Relaxed structures: F-43m GaAs(111)B on P21/m Zn3Mo2O9(001)

8 cells of GaAs(111)B on 2 of Zn3Mo2O9(001), with [10-1] along [100]; the film is strained by +2.5% and −3.4% in the plane and +0.3% along its normal. The learned potential PET-MAD placed the film on the substrate, for up to three pairs of terminations. DFT then relaxed up to 6 Å on each side of the interface, with the rest of the substrate held and the rest of the film rigid, and the same atoms of each slab alone.

The interface (56 As, 56 Ga, 24 Mo, 108 O and 36 Zn atoms), relaxed in r2SCAN+rVV10:
280
Lattice="0 7.7214 0 -14.1818 0 0 0 0 57.6" pbc="T T F"
O -8.863 0.203 7.155
O -1.772 0.203 7.155
O -13.928 2.396 7.508
O -10.89 2.394 7.501
O -6.838 2.396 7.508
O -3.799 2.394 7.501
O -10.39 5.528 7.506
O -7.338 5.529 7.509
O -3.299 5.528 7.506
O -0.247 5.529 7.509
Zn -8.866 2.044 7.687
Zn -1.775 2.044 7.687
O -12.41 7.71 7.735
O -5.319 7.71 7.735
Zn -12.41 5.798 7.848
Zn -5.32 5.798 7.848
Mo -8.864 6.35 7.95
Mo -1.773 6.35 7.95
Mo -12.408 1.704 8.142
Mo -5.318 1.704 8.142
O -8.872 2.271 9.578
O -1.781 2.271 9.578
O -12.403 5.024 9.606
O -5.313 5.024 9.606
O -8.866 6.626 9.69
O -1.776 6.626 9.69
O -12.405 1.819 9.902
O -5.315 1.819 9.902
Mo -8.863 2.496 11.308
Mo -1.772 2.496 11.308
Mo -12.407 5.426 11.317
Mo -5.316 5.426 11.317
O -8.856 4.222 11.606
O -1.766 4.222 11.606
Zn -8.864 6.159 11.585
Zn -1.773 6.159 11.585
O -13.838 6.393 11.731
O -10.977 6.393 11.732
O -6.747 6.393 11.731
O -3.886 6.393 11.732
Zn -12.409 1.985 11.85
Zn -5.318 1.985 11.85
O -10.304 1.727 12.003
O -7.421 1.722 11.995
O -3.213 1.727 12.003
O -0.33 1.722 11.995
O -12.409 3.917 12.218
O -5.318 3.917 12.218
O -8.864 7.024 13.35
O -1.773 7.024 13.35
Zn -10.636 0.067 13.396
Zn -7.091 0.067 13.396
Zn -3.545 0.067 13.396
Zn 0 0.067 13.396
O -12.409 0.83 13.442
O -5.318 0.83 13.442
O -8.864 3.938 14.574
O -1.773 3.938 14.574
Zn -8.864 5.861 14.917
Zn -1.773 5.861 14.917
O -13.841 6.18 14.877
O -10.977 6.18 14.877
O -6.75 6.18 14.877
O -3.886 6.18 14.877
O -10.296 1.468 15.042
O -7.431 1.468 15.042
O -3.205 1.468 15.042
O -0.34 1.468 15.042
Zn -12.409 1.767 15.152
Zn -5.318 1.767 15.152
O -12.409 3.695 15.326
O -5.318 3.695 15.326
Mo -8.864 2.427 15.483
Mo -1.773 2.427 15.483
Mo -12.409 5.428 15.62
Mo -5.318 5.428 15.62
O -8.864 5.999 16.853
O -1.773 5.999 16.853
O -12.409 1.165 17.009
O -5.318 1.165 17.009
O -8.864 2.796 17.201
O -1.773 2.796 17.201
O -12.409 5.683 17.357
O -5.318 5.683 17.357
Mo -8.864 6.253 18.591
Mo -1.773 6.253 18.591
Mo -12.409 1.534 18.727
Mo -5.318 1.534 18.727
O -8.864 0.266 18.884
O -1.773 0.266 18.884
Zn -8.864 2.194 19.058
Zn -1.773 2.194 19.058
O -13.841 2.492 19.168
O -10.976 2.492 19.168
O -6.751 2.492 19.168
O -3.886 2.492 19.168
O -10.296 5.502 19.333
O -7.432 5.502 19.333
O -3.205 5.502 19.333
O -0.341 5.502 19.333
Zn -12.409 5.821 19.293
Zn -5.318 5.821 19.293
O -12.409 0.023 19.636
O -5.318 0.023 19.636
O -8.864 3.13 20.768
O -1.773 3.13 20.768
Zn -10.636 3.894 20.814
Zn -7.091 3.894 20.814
Zn -3.545 3.894 20.814
Zn 0 3.894 20.814
O -12.409 4.658 20.861
O -5.318 4.658 20.861
O -8.864 0.044 21.993
O -1.773 0.044 21.993
Zn -8.864 1.967 22.336
Zn -1.773 1.967 22.336
O -13.841 2.286 22.296
O -10.977 2.286 22.296
O -6.75 2.286 22.296
O -3.886 2.286 22.296
O -10.296 5.296 22.461
O -7.431 5.296 22.461
O -3.205 5.296 22.461
O -0.34 5.296 22.461
Zn -12.409 5.594 22.57
Zn -5.318 5.594 22.57
O -12.409 7.522 22.744
O -5.318 7.522 22.744
Mo -8.864 6.254 22.901
Mo -1.773 6.254 22.901
Mo -12.409 1.534 23.038
Mo -5.318 1.534 23.038
O -8.968 2.082 24.282
O -1.606 2.4 24.432
O -12.428 4.877 24.389
O -5.55 4.856 24.37
O -1.668 6.645 24.607
O -8.916 6.697 24.598
O -12.376 1.764 24.767
O -5.296 1.775 24.76
Mo -8.738 2.474 25.981
O -8.39 4.184 26.105
Mo -12.494 5.043 26.134
Mo -5.364 5.178 26.091
Mo -1.654 2.322 26.196
O -3.853 6.035 26.261
Zn -1.84 6.001 26.368
Zn -8.697 6.135 26.406
O -7.416 1.553 26.64
O -13.768 6.185 26.61
O -3.08 1.461 26.66
Zn -12.488 1.637 26.667
Zn -5.317 1.732 26.742
O -10.866 5.446 26.763
O -6.718 6.18 26.76
O -0.368 1.301 26.879
O -12.942 3.526 26.871
O -10.216 2.092 26.976
O -5.211 3.664 26.963
O -1.743 3.995 27.001
O -12.058 0.285 27.884
O -5.144 0.368 27.965
O -9.134 7.206 27.967
O -1.792 6.585 28.186
Zn -13.937 7.401 28.346
Ga -10.373 0.834 28.446
Zn -6.821 7.36 28.446
Zn -3.359 0.109 28.518
Zn -10.36 5.79 28.617
Ga -1.822 4.798 28.928
As -6.961 3.352 30.338
As -0.062 3.529 30.458
As -3.355 1.409 30.582
As -10.429 1.478 30.749
As -14.02 7.312 30.747
As -3.387 5.203 30.77
As -10.472 5.309 30.848
As -6.99 7.192 30.782
Ga -11.858 3.405 31.341
Ga -4.755 3.258 31.407
Ga -8.034 1.547 31.525
Ga -1.121 1.533 31.497
Ga -8.048 5.147 31.541
Ga -4.632 7.272 31.478
Ga -11.717 7.285 31.577
Ga -1.062 5.388 31.689
As -1.097 1.459 33.948
As -11.781 3.363 33.86
As -4.656 3.359 33.899
As -4.639 7.215 33.939
As -8.197 1.448 33.963
As -8.197 5.29 33.974
As -11.739 7.239 33.996
As -1.095 5.312 34.061
Ga -12.969 1.441 34.778
Ga -5.878 1.441 34.778
Ga -9.424 3.371 34.778
Ga -2.333 3.371 34.778
Ga -12.969 5.302 34.778
Ga -5.878 5.302 34.778
Ga -9.424 7.232 34.778
Ga -2.333 7.232 34.778
As -12.937 1.44 37.223
As -5.846 1.44 37.223
As -9.392 3.371 37.223
As -2.301 3.371 37.223
As -12.937 5.301 37.223
As -5.846 5.301 37.223
As -9.392 7.232 37.223
As -2.301 7.232 37.223
Ga -10.605 1.441 38.049
Ga -3.515 1.441 38.049
Ga -14.151 3.371 38.049
Ga -7.06 3.371 38.049
Ga -10.605 5.302 38.049
Ga -3.515 5.302 38.049
Ga -14.151 7.232 38.049
Ga -7.06 7.232 38.049
As -10.573 1.44 40.495
As -3.482 1.44 40.495
As -14.119 3.371 40.495
As -7.028 3.371 40.495
As -10.573 5.301 40.495
As -3.482 5.301 40.495
As -14.119 7.232 40.495
As -7.028 7.232 40.495
Ga -8.242 1.441 41.321
Ga -1.151 1.441 41.321
Ga -11.787 3.371 41.321
Ga -4.696 3.371 41.321
Ga -8.242 5.302 41.321
Ga -1.151 5.302 41.321
Ga -11.787 7.232 41.321
Ga -4.696 7.232 41.321
As -8.21 1.44 43.767
As -1.119 1.44 43.767
As -11.755 3.371 43.767
As -4.664 3.371 43.767
As -8.21 5.301 43.767
As -1.119 5.301 43.767
As -11.755 7.232 43.767
As -4.664 7.232 43.767
Ga -12.969 1.441 44.593
Ga -5.878 1.441 44.593
Ga -9.424 3.371 44.593
Ga -2.333 3.371 44.593
Ga -12.969 5.302 44.593
Ga -5.878 5.302 44.593
Ga -9.424 7.232 44.593
Ga -2.333 7.232 44.593
As -12.997 1.438 47.024
As -5.914 1.437 47.042
As -9.447 3.378 47.029
As -2.357 3.359 47.029
As -13.005 5.298 47.042
As -5.907 5.298 47.024
As -9.448 7.22 47.029
As -2.356 7.239 47.029
Ga -10.669 1.439 47.822
Ga -3.578 5.3 47.822
Ga -3.584 1.438 47.899
Ga -7.132 3.38 47.9
Ga -0.042 3.356 47.9
Ga -10.675 5.299 47.899
Ga -7.133 7.217 47.9
Ga -0.041 7.24 47.9
As -10.695 1.434 50.316
As -3.604 5.295 50.316
As -3.368 1.43 50.389
As -0.204 3.061 50.376
As -7.291 3.663 50.377
As -10.459 5.291 50.389
As -7.295 6.922 50.376
As -0.2 7.524 50.377
Ga -8.176 1.431 50.471
Ga -4.924 3.226 50.461
Ga -12.021 3.5 50.46
Ga -1.085 5.292 50.471
Ga -12.015 7.087 50.461
Ga -4.93 7.36 50.46

The strained slab of F-43m GaAs(111)B alone (56 As and 56 Ga atoms), relaxed in r2SCAN+rVV10:
112
Lattice="0 7.7214 0 -14.1818 0 0 0 0 34.56" pbc="T T F"
Ga -12.755 5.336 6.803
Ga -5.664 5.337 6.804
As -10.576 1.475 7.628
As -3.486 1.475 7.627
As -13.954 3.422 7.935
As -6.863 3.422 7.935
As -13.954 7.25 7.936
As -6.863 7.249 7.936
As -10.56 5.335 8.032
As -3.47 5.335 8.032
Ga -8.35 1.475 8.585
Ga -1.259 1.475 8.586
Ga -8.097 5.335 8.805
Ga -1.005 5.335 8.805
Ga -11.628 3.279 8.872
Ga -4.537 3.279 8.872
Ga -11.627 7.391 8.871
Ga -4.536 7.391 8.872
As -8.176 1.475 11.123
As -1.085 1.475 11.123
As -8.21 5.336 11.244
As -1.119 5.336 11.244
As -11.732 3.399 11.289
As -4.641 3.399 11.289
As -11.732 7.273 11.289
As -4.641 7.273 11.289
Ga -12.963 1.475 12.056
Ga -5.873 1.475 12.056
Ga -9.418 3.406 12.056
Ga -2.327 3.406 12.056
Ga -12.963 5.336 12.056
Ga -5.873 5.336 12.056
Ga -9.418 7.266 12.056
Ga -2.327 7.266 12.056
As -12.931 1.475 14.502
As -5.84 1.475 14.502
As -9.386 3.405 14.502
As -2.295 3.405 14.502
As -12.931 5.336 14.502
As -5.84 5.336 14.502
As -9.386 7.266 14.502
As -2.295 7.266 14.502
Ga -10.6 1.475 15.328
Ga -3.509 1.475 15.328
Ga -14.145 3.406 15.328
Ga -7.054 3.406 15.328
Ga -10.6 5.336 15.328
Ga -3.509 5.336 15.328
Ga -14.145 7.266 15.328
Ga -7.054 7.266 15.328
As -10.568 1.475 17.774
As -3.477 1.475 17.774
As -14.113 3.405 17.774
As -7.022 3.405 17.774
As -10.568 5.336 17.774
As -3.477 5.336 17.774
As -14.113 7.266 17.774
As -7.022 7.266 17.774
Ga -8.236 1.475 18.6
Ga -1.145 1.475 18.6
Ga -11.782 3.406 18.6
Ga -4.691 3.406 18.6
Ga -8.236 5.336 18.6
Ga -1.145 5.336 18.6
Ga -11.782 7.266 18.6
Ga -4.691 7.266 18.6
As -8.204 1.475 21.046
As -1.113 1.475 21.046
As -11.749 3.405 21.046
As -4.659 3.405 21.046
As -8.204 5.336 21.046
As -1.113 5.336 21.046
As -11.749 7.266 21.046
As -4.659 7.266 21.046
Ga -12.963 1.475 21.871
Ga -5.873 1.475 21.871
Ga -9.418 3.406 21.871
Ga -2.327 3.406 21.871
Ga -12.963 5.336 21.871
Ga -5.873 5.336 21.871
Ga -9.418 7.266 21.871
Ga -2.327 7.266 21.871
As -12.992 1.472 24.303
As -5.908 1.472 24.321
As -9.441 3.413 24.308
As -2.351 3.394 24.308
As -12.999 5.332 24.321
As -5.901 5.333 24.303
As -9.442 7.254 24.308
As -2.35 7.273 24.308
Ga -10.663 1.474 25.1
Ga -3.572 5.334 25.1
Ga -3.579 1.472 25.178
Ga -7.126 3.414 25.179
Ga -0.036 3.391 25.179
Ga -10.67 5.333 25.178
Ga -7.127 7.252 25.179
Ga -0.035 7.275 25.179
As -10.689 1.469 27.595
As -3.598 5.33 27.595
Ga -8.171 1.466 27.75
As -3.363 1.465 27.668
As -0.198 3.096 27.654
Ga -4.918 3.261 27.74
Ga -12.015 3.534 27.739
As -7.285 3.698 27.656
As -10.454 5.326 27.668
Ga -1.08 5.327 27.75
As -7.289 6.957 27.654
Ga -12.009 7.121 27.74
Ga -4.924 7.395 27.739
As -0.194 7.559 27.656

The interface (56 As, 56 Ga, 24 Mo, 108 O and 36 Zn atoms), relaxed in r2SCAN+rVV10:
280
Lattice="0 7.7214 0 -14.1818 0 0 0 0 57.6" pbc="T T F"
O -8.866 3.381 7.229
O -1.775 3.381 7.229
O -12.411 4.559 7.305
O -5.32 4.559 7.305
Zn -10.638 3.959 7.386
Zn -7.092 3.959 7.387
Zn -3.547 3.959 7.386
Zn -0.001 3.959 7.387
O -8.87 0.161 8.355
O -1.779 0.161 8.355
Zn -8.865 2.074 8.66
Zn -1.774 2.074 8.66
O -13.85 2.291 8.659
O -10.969 2.291 8.66
O -6.759 2.291 8.659
O -3.878 2.291 8.66
O -10.307 5.458 8.871
O -7.424 5.463 8.866
O -3.216 5.458 8.871
O -0.333 5.463 8.866
Zn -12.412 5.648 8.908
Zn -5.321 5.648 8.908
O -12.409 7.57 9.063
O -5.319 7.57 9.063
Mo -8.867 6.405 9.299
Mo -1.776 6.405 9.299
Mo -12.41 1.564 9.401
Mo -5.319 1.564 9.401
O -8.865 2.199 10.626
O -1.774 2.199 10.626
O -12.408 5.049 10.788
O -5.317 5.049 10.788
O -8.865 6.798 11.009
O -1.774 6.798 11.009
O -12.41 1.802 11.135
O -5.319 1.802 11.135
Mo -8.864 2.426 12.361
Mo -1.773 2.426 12.361
Mo -12.409 5.428 12.498
Mo -5.318 5.428 12.498
O -8.864 4.16 12.655
O -1.773 4.16 12.655
Zn -8.864 6.088 12.828
Zn -1.773 6.088 12.828
O -13.841 6.386 12.938
O -10.976 6.386 12.938
O -6.751 6.386 12.938
O -3.886 6.386 12.938
O -10.296 1.674 13.103
O -7.432 1.674 13.103
O -3.205 1.674 13.103
O -0.341 1.674 13.103
Zn -12.409 1.994 13.063
Zn -5.318 1.994 13.063
O -12.409 3.917 13.406
O -5.318 3.917 13.406
O -8.864 7.024 14.538
O -1.773 7.024 14.538
Zn -10.636 0.067 14.585
Zn -7.091 0.067 14.585
Zn -3.545 0.067 14.585
Zn 0 0.067 14.585
O -12.409 0.83 14.631
O -5.318 0.83 14.631
O -8.864 3.938 15.763
O -1.773 3.938 15.763
Zn -8.864 5.861 16.106
Zn -1.773 5.861 16.106
O -13.841 6.18 16.066
O -10.977 6.18 16.066
O -6.75 6.18 16.066
O -3.886 6.18 16.066
O -10.296 1.468 16.231
O -7.431 1.468 16.231
O -3.205 1.468 16.231
O -0.34 1.468 16.231
Zn -12.409 1.767 16.341
Zn -5.318 1.767 16.341
O -12.409 3.695 16.514
O -5.318 3.695 16.514
Mo -8.864 2.427 16.671
Mo -1.773 2.427 16.671
Mo -12.409 5.428 16.808
Mo -5.318 5.428 16.808
O -8.864 5.999 18.042
O -1.773 5.999 18.042
O -12.409 1.165 18.198
O -5.318 1.165 18.198
O -8.864 2.796 18.389
O -1.773 2.796 18.389
O -12.409 5.683 18.546
O -5.318 5.683 18.546
Mo -8.864 6.253 19.779
Mo -1.773 6.253 19.779
Mo -12.409 1.534 19.916
Mo -5.318 1.534 19.916
O -8.864 0.266 20.073
O -1.773 0.266 20.073
Zn -8.864 2.194 20.247
Zn -1.773 2.194 20.247
O -13.841 2.492 20.357
O -10.976 2.492 20.357
O -6.751 2.492 20.357
O -3.886 2.492 20.357
O -10.296 5.502 20.522
O -7.432 5.502 20.522
O -3.205 5.502 20.522
O -0.341 5.502 20.522
Zn -12.409 5.821 20.482
Zn -5.318 5.821 20.482
O -12.409 0.023 20.825
O -5.318 0.023 20.825
O -8.864 3.13 21.957
O -1.773 3.13 21.957
Zn -10.636 3.894 22.003
Zn -7.091 3.894 22.003
Zn -3.545 3.894 22.003
Zn 0 3.894 22.003
O -12.409 4.658 22.049
O -5.318 4.658 22.049
O -8.864 0.044 23.181
O -1.773 0.044 23.181
Zn -8.866 1.966 23.519
Zn -1.789 1.958 23.488
O -10.998 2.318 23.534
O -6.759 2.29 23.514
O -3.905 2.314 23.483
O -3.169 5.3 23.539
O -13.864 2.325 23.574
O -0.324 5.293 23.622
O -7.433 5.328 23.737
Zn -5.309 5.617 23.725
O -12.422 7.551 23.707
O -10.294 5.335 23.767
Zn -12.417 5.612 23.764
O -5.31 7.529 23.855
Mo -1.764 6.245 24.045
Mo -12.424 1.5 24.221
Mo -5.317 1.523 24.227
Mo -8.856 6.298 24.176
O -1.907 1.827 25.409
O -8.883 2.455 25.401
O -4.964 4.982 25.522
O -12.626 5.405 25.695
O -1.843 6.636 25.755
O -8.826 6.722 25.892
O -12.41 1.504 25.98
O -5.313 1.669 25.969
O -1.155 3.993 26.928
Mo -1.743 2.339 27.062
Mo -8.808 2.527 27.144
Mo -5.105 5.287 27.237
Mo -12.448 5.384 27.436
Zn -1.685 5.754 27.477
O -6.224 6.566 27.499
O -7.469 1.589 27.72
O -8.559 4.314 27.661
O -11.005 6.328 27.713
O -0.415 1.297 27.772
O -10.21 1.714 27.801
O -3.329 2.15 27.757
O -12.217 3.692 27.762
Zn -9.011 6.389 27.83
Zn -12.19 1.753 27.927
O -5.848 3.736 27.906
O -3.522 5.704 27.934
Zn -5.356 1.728 27.977
O -14.034 6.296 27.961
Ga -0.166 0.043 29.108
Ga -7.242 4.245 29.163
As -1.685 3.169 30.274
As -8.771 6.908 30.275
As -12.47 1.229 30.392
As -5.241 1.244 30.427
As -12.338 5.101 30.454
As -5.438 5.082 30.723
As -1.73 7.061 30.745
As -8.715 3.146 30.785
Ga -10.029 1.089 31.146
Ga -2.948 4.953 31.235
Ga -13.658 3.248 31.333
Ga -2.929 1.396 31.36
Ga -10.065 5.119 31.392
Ga -6.532 7.119 31.367
Ga -6.393 3.025 31.65
Ga -13.522 6.857 31.583
As -10.074 1.259 33.699
As -2.991 5.136 33.749
As -2.982 1.281 33.817
As -13.607 3.195 33.802
As -10.06 5.142 33.837
As -6.537 7.086 33.82
As -13.59 7.075 33.944
As -6.498 3.184 34.001
Ga -7.745 1.274 34.655
Ga -0.654 1.274 34.655
Ga -11.29 3.205 34.655
Ga -4.199 3.205 34.655
Ga -7.745 5.135 34.655
Ga -0.654 5.135 34.655
Ga -11.29 7.065 34.655
Ga -4.199 7.065 34.655
As -7.713 1.274 37.101
As -0.622 1.274 37.101
As -11.258 3.204 37.101
As -4.167 3.204 37.101
As -7.713 5.135 37.101
As -0.622 5.135 37.101
As -11.258 7.065 37.101
As -4.167 7.065 37.101
Ga -12.472 1.274 37.927
Ga -5.381 1.274 37.927
Ga -8.927 3.205 37.927
Ga -1.836 3.205 37.927
Ga -12.472 5.135 37.927
Ga -5.381 5.135 37.927
Ga -8.927 7.065 37.927
Ga -1.836 7.065 37.927
As -12.44 1.274 40.372
As -5.349 1.274 40.372
As -8.894 3.204 40.372
As -1.804 3.204 40.372
As -12.44 5.135 40.372
As -5.349 5.135 40.372
As -8.894 7.065 40.372
As -1.804 7.065 40.372
Ga -10.108 1.274 41.198
Ga -3.018 1.274 41.198
Ga -13.654 3.205 41.198
Ga -6.563 3.205 41.198
Ga -10.108 5.135 41.198
Ga -3.018 5.135 41.198
Ga -13.654 7.065 41.198
Ga -6.563 7.065 41.198
As -10.076 1.274 43.644
As -2.985 1.274 43.644
As -13.622 3.204 43.644
As -6.531 3.204 43.644
As -10.076 5.135 43.644
As -2.985 5.135 43.644
As -13.622 7.065 43.644
As -6.531 7.065 43.644
Ga -7.745 1.274 44.47
Ga -0.654 1.274 44.47
Ga -11.29 3.205 44.47
Ga -4.199 3.205 44.47
Ga -7.745 5.135 44.47
Ga -0.654 5.135 44.47
Ga -11.29 7.065 44.47
Ga -4.199 7.065 44.47
As -7.768 1.281 46.907
As -0.678 1.262 46.906
As -11.326 3.201 46.919
As -4.228 3.201 46.902
As -7.769 5.123 46.906
As -0.677 5.142 46.907
As -11.318 7.062 46.902
As -4.235 7.061 46.919
Ga -1.899 3.203 47.699
Ga -8.99 7.064 47.699
Ga -12.545 1.259 47.778
Ga -5.453 1.283 47.778
Ga -8.996 3.202 47.777
Ga -12.544 5.143 47.778
Ga -5.454 5.12 47.778
Ga -1.905 7.062 47.777
As -1.925 3.198 50.194
As -9.016 7.059 50.194
As -12.707 0.964 50.253
Ga -3.245 1.129 50.338
Ga -10.342 1.403 50.338
As -5.612 1.566 50.255
Ga -13.588 3.195 50.348
As -8.78 3.194 50.267
As -5.616 4.825 50.253
Ga -10.336 4.99 50.338
Ga -3.251 5.263 50.338
As -12.703 5.427 50.255
Ga -6.497 7.056 50.348
As -1.69 7.055 50.267

The interface (56 As, 56 Ga, 24 Mo, 108 O and 36 Zn atoms), relaxed in r2SCAN+rVV10:
280
Lattice="0 7.7214 0 -14.1818 0 0 0 0 57.6" pbc="T T F"
O -12.408 5.267 6.706
O -5.317 5.267 6.706
O -8.872 1.805 6.768
O -1.781 1.805 6.768
O -8.862 4.227 8.21
O -1.771 4.227 8.21
Mo -8.865 2.444 8.325
Mo -1.774 2.444 8.325
Mo -12.408 5.644 8.344
Mo -5.318 5.644 8.344
O -13.942 6.542 8.751
O -10.874 6.542 8.751
O -6.851 6.542 8.751
O -3.783 6.542 8.751
Zn -8.864 5.953 8.921
Zn -1.774 5.953 8.921
O -10.379 1.856 9.148
O -7.347 1.854 9.142
O -3.289 1.856 9.148
O -0.256 1.854 9.142
O -12.409 4.128 9.282
O -5.318 4.128 9.282
Zn -12.41 2.271 9.386
Zn -5.319 2.271 9.386
Zn -10.625 0.105 10.452
Zn -7.106 0.112 10.451
Zn -3.534 0.105 10.452
Zn -0.015 0.112 10.451
O -8.863 7.033 10.516
O -1.772 7.033 10.516
O -12.408 0.823 10.645
O -5.317 0.823 10.645
O -8.866 3.938 11.714
O -1.775 3.938 11.714
O -13.836 6.164 12.021
O -10.98 6.163 12.019
O -6.746 6.164 12.021
O -3.89 6.163 12.019
Zn -8.865 5.869 12.08
Zn -1.774 5.869 12.08
O -10.293 1.473 12.206
O -7.434 1.477 12.201
O -3.202 1.473 12.206
O -0.343 1.477 12.201
Zn -12.409 1.754 12.346
Zn -5.318 1.754 12.346
O -12.409 3.695 12.479
O -5.318 3.695 12.479
Mo -8.864 2.427 12.636
Mo -1.773 2.427 12.636
Mo -12.409 5.428 12.772
Mo -5.318 5.428 12.772
O -8.864 5.999 14.006
O -1.773 5.999 14.006
O -12.409 1.165 14.162
O -5.318 1.165 14.162
O -8.864 2.796 14.354
O -1.773 2.796 14.354
O -12.409 5.683 14.51
O -5.318 5.683 14.51
Mo -8.864 6.253 15.744
Mo -1.773 6.253 15.744
Mo -12.409 1.534 15.88
Mo -5.318 1.534 15.88
O -8.864 0.266 16.037
O -1.773 0.266 16.037
Zn -8.864 2.194 16.211
Zn -1.773 2.194 16.211
O -13.841 2.492 16.321
O -10.976 2.492 16.321
O -6.751 2.492 16.321
O -3.886 2.492 16.321
Zn -12.409 5.821 16.446
Zn -5.318 5.821 16.446
O -10.296 5.502 16.486
O -7.432 5.502 16.486
O -3.205 5.502 16.486
O -0.341 5.502 16.486
O -12.409 0.023 16.789
O -5.318 0.023 16.789
O -8.864 3.13 17.921
O -1.773 3.13 17.921
Zn -10.636 3.894 17.967
Zn -7.091 3.894 17.967
Zn -3.545 3.894 17.967
Zn 0 3.894 17.967
O -12.409 4.658 18.014
O -5.318 4.658 18.014
O -8.864 0.044 19.145
O -1.773 0.044 19.145
O -13.841 2.286 19.449
O -10.977 2.286 19.449
O -6.75 2.286 19.449
O -3.886 2.286 19.449
Zn -8.864 1.967 19.488
Zn -1.773 1.967 19.488
O -10.296 5.296 19.614
O -7.431 5.296 19.614
O -3.205 5.296 19.614
O -0.34 5.296 19.614
Zn -12.409 5.594 19.723
Zn -5.318 5.594 19.723
O -12.409 7.522 19.897
O -5.318 7.522 19.897
Mo -8.864 6.254 20.054
Mo -1.773 6.254 20.054
Mo -12.409 1.534 20.191
Mo -5.318 1.534 20.191
O -8.864 2.105 21.424
O -1.773 2.105 21.424
O -12.409 4.992 21.581
O -5.318 4.992 21.581
O -8.864 6.623 21.772
O -1.773 6.623 21.772
O -12.409 1.789 21.929
O -5.318 1.789 21.929
Mo -8.864 2.359 23.162
Mo -1.773 2.359 23.162
Mo -12.409 5.361 23.299
Mo -5.318 5.361 23.299
O -8.857 4.094 23.422
O -1.772 4.099 23.387
Zn -8.872 6.019 23.639
Zn -1.782 6.018 23.629
O -13.841 6.329 23.726
O -6.744 6.331 23.716
Zn -12.399 1.931 23.848
Zn -5.306 1.935 23.846
O -10.984 6.311 23.752
O -3.889 6.313 23.755
O -10.287 1.621 23.924
O -7.43 1.613 23.905
O -3.198 1.618 23.919
O -0.344 1.612 23.919
O -12.419 3.854 24.22
O -5.33 3.856 24.224
Zn -10.605 0.033 25.447
Zn -7.099 0.031 25.36
Zn -3.541 0 25.415
O -12.383 0.774 25.41
O -5.3 0.778 25.409
O -8.869 6.941 25.354
O -1.782 6.921 25.363
Zn -14.161 7.702 25.351
O -1.743 3.721 26.222
O -8.877 3.875 26.439
O -6.682 6.011 26.689
O -13.811 6.061 26.742
Zn -1.734 5.694 26.889
O -0.224 1.328 27.02
O -7.322 1.414 26.978
Zn -12.379 1.854 27.039
Zn -5.325 1.873 27.03
Zn -8.786 5.789 26.968
O -11.042 6.198 26.995
O -3.917 6.227 26.992
O -10.377 1.429 27.124
O -3.28 1.412 27.084
Mo -1.722 2.303 27.259
Mo -8.826 2.365 27.368
O -12.374 3.707 27.513
O -5.165 3.716 27.539
Mo -12.464 5.453 27.7
Mo -5.342 5.463 27.681
O -1.573 3.062 28.819
O -8.653 2.807 28.988
Ga -1.9 4.998 29.208
Ga -9.064 6.19 29.323
O -12.673 5.968 29.424
O -5.624 5.997 29.388
As -12.986 2.336 30.626
As -2.346 0.448 30.713
As -5.871 2.329 30.657
As -9.425 0.363 30.946
As -9.445 4.45 31.092
As -12.939 6.226 31.293
As -5.797 6.173 31.274
As -2.377 4.349 31.411
Ga -0.115 0.592 31.728
Ga -10.762 2.395 31.654
Ga -7.082 0.544 31.762
Ga -3.657 2.235 31.763
Ga -7.072 4.11 31.816
Ga -14.099 4.117 31.86
Ga -3.4 6.449 32.002
Ga -10.563 6.3 32.119
As -0.015 0.432 34.233
As -10.657 2.371 34.193
As -7.107 0.433 34.252
As -3.578 2.364 34.256
As -7.106 4.299 34.282
As -0.003 4.297 34.309
As -3.577 6.258 34.395
As -10.668 6.245 34.475
Ga -11.886 0.444 35.125
Ga -4.795 0.444 35.125
Ga -8.34 2.374 35.125
Ga -1.249 2.374 35.125
Ga -11.886 4.305 35.125
Ga -4.795 4.305 35.125
Ga -8.34 6.235 35.125
Ga -1.249 6.235 35.125
As -11.854 0.444 37.571
As -4.763 0.444 37.571
As -8.308 2.374 37.571
As -1.217 2.374 37.571
As -11.854 4.304 37.571
As -4.763 4.304 37.571
As -8.308 6.235 37.571
As -1.217 6.235 37.571
Ga -9.522 0.444 38.397
Ga -2.431 0.444 38.397
Ga -13.067 2.374 38.397
Ga -5.977 2.374 38.397
Ga -9.522 4.305 38.397
Ga -2.431 4.305 38.397
Ga -13.067 6.235 38.397
Ga -5.977 6.235 38.397
As -9.49 0.444 40.843
As -2.399 0.444 40.843
As -13.035 2.374 40.843
As -5.944 2.374 40.843
As -9.49 4.304 40.843
As -2.399 4.304 40.843
As -13.035 6.235 40.843
As -5.944 6.235 40.843
Ga -7.158 0.444 41.668
Ga -0.068 0.444 41.668
Ga -10.704 2.374 41.668
Ga -3.613 2.374 41.668
Ga -7.158 4.305 41.668
Ga -0.068 4.305 41.668
Ga -10.704 6.235 41.668
Ga -3.613 6.235 41.668
As -7.126 0.444 44.114
As -0.035 0.444 44.114
As -10.672 2.374 44.114
As -3.581 2.374 44.114
As -7.126 4.304 44.114
As -0.035 4.304 44.114
As -10.672 6.235 44.114
As -3.581 6.235 44.114
Ga -11.886 0.444 44.94
Ga -4.795 0.444 44.94
Ga -8.34 2.374 44.94
Ga -1.249 2.374 44.94
Ga -11.886 4.305 44.94
Ga -4.795 4.305 44.94
Ga -8.34 6.235 44.94
Ga -1.249 6.235 44.94
As -11.91 0.432 47.377
As -4.818 0.451 47.377
As -8.376 2.371 47.389
As -1.278 2.371 47.372
As -11.908 4.312 47.377
As -4.819 4.293 47.377
As -8.368 6.232 47.372
As -1.285 6.231 47.389
Ga -9.595 0.429 48.248
Ga -2.503 0.452 48.248
Ga -13.131 2.373 48.169
Ga -6.046 2.371 48.247
Ga -9.594 4.313 48.248
Ga -2.504 4.29 48.248
Ga -13.137 6.232 48.247
Ga -6.04 6.233 48.169
As -9.757 0.134 50.723
As -2.662 0.736 50.725
As -13.157 2.368 50.664
As -5.83 2.364 50.737
As -2.666 3.995 50.723
As -9.753 4.597 50.725
As -12.921 6.224 50.737
As -6.066 6.229 50.664
Ga -0.295 0.299 50.809
Ga -7.392 0.572 50.808
Ga -10.638 2.365 50.818
Ga -7.386 4.16 50.809
Ga -0.301 4.433 50.808
Ga -3.547 6.225 50.818
